Relaxed structures: W(110) on Nb2O5(110) (B-type pentoxide structure)

The metal film is strained to fit the substrate, and the learned potential PET-MAD placed it. DFT then relaxed the substrate's upper half and the film's two nearest planes, with the rest of the film rigid.

The substrate's slab alone (16 Nb and 40 O atoms), relaxed in r2SCAN+rVV10:
56
Lattice="5.5486 0 0 2.2285 13.2614 0 0 0 27.7979" pbc="T T F"
O 5.2 4.59 5.5
O 3.54 11.22 5.5
O 0.238 0.98 5.635
O 4.127 7.611 5.635
Nb 5.746 2.82 6.123
Nb 4.086 9.451 6.123
O 2.701 0.565 6.574
O 6.59 7.196 6.574
O 1.877 3.055 6.653
Nb 4.892 6.073 6.728
O 5.766 9.686 6.653
Nb 3.232 12.704 6.728
O 4.564 2.692 7.504
O 2.904 9.323 7.504
O 3.436 5.454 7.614
O 7.324 12.084 7.614
Nb 2.927 1.779 7.975
Nb 6.816 8.409 7.975
O 6.145 5.135 8.111
O 4.485 11.765 8.111
O 1.062 0.92 8.455
O 4.951 7.551 8.455
O 3.86 0.566 9.093
O 2.2 7.197 9.093
O 2.501 3.235 9.247
Nb 2.033 5.09 9.238
O 6.39 9.866 9.247
Nb 5.922 11.721 9.238
Nb 5.71 1.072 10.203
O 5.341 2.877 10.216
O 3.902 5.551 10.235
Nb 4.05 7.702 10.203
O 3.681 9.507 10.216
O 2.241 12.181 10.235
O 1.152 5.213 10.954
O 5.04 11.844 10.954
O 1.628 0.997 11.316
O 5.516 7.627 11.316
Nb 4.833 4.404 11.419
Nb 3.173 11.034 11.419
O 4.346 0.672 11.787
O 2.686 7.303 11.787
O 3.212 3.457 11.886
O 7.101 10.088 11.886
Nb 2.87 0.073 12.669
Nb 1.21 6.704 12.669
O 5.883 3.102 12.764
O 5.038 5.585 12.83
O 4.223 9.732 12.764
O 3.378 12.216 12.83
Nb 2.019 3.324 13.265
Nb 5.907 9.955 13.265
O 1.968 5.168 13.756
O 5.856 11.798 13.756
O 2.572 1.555 13.894
O 6.46 8.185 13.894

The strained film alone (40 W atoms), relaxed in r2SCAN+rVV10:
40
Lattice="5.5486 0 0 2.2285 13.2614 0 0 0 27.7979" pbc="T T F"
W 1.799 1.181 16.206
W 4.573 1.181 16.206
W 2.799 3.833 16.206
W 5.574 3.833 16.206
W 3.8 6.485 16.206
W 6.574 6.485 16.206
W 2.026 9.137 16.206
W 4.8 9.137 16.206
W 3.027 11.79 16.206
W 5.801 11.79 16.206
W 0.911 2.505 18.316
W 3.686 2.505 18.316
W 1.912 5.158 18.316
W 4.686 5.158 18.316
W 2.913 7.81 18.316
W 5.687 7.81 18.316
W 3.913 10.462 18.316
W 6.688 10.462 18.316
W 4.914 13.115 18.316
W 7.688 13.115 18.316
W 1.799 1.179 20.532
W 4.573 1.179 20.532
W 2.799 3.831 20.532
W 5.573 3.831 20.532
W 3.8 6.484 20.532
W 6.574 6.484 20.532
W 2.026 9.136 20.532
W 4.8 9.136 20.532
W 3.027 11.788 20.532
W 5.801 11.788 20.532
W 0.912 2.505 22.767
W 3.686 2.505 22.767
W 1.912 5.158 22.767
W 4.687 5.158 22.767
W 2.913 7.81 22.767
W 5.687 7.81 22.767
W 3.913 10.462 22.767
W 6.688 10.462 22.767
W 4.914 13.115 22.767
W 7.688 13.115 22.767
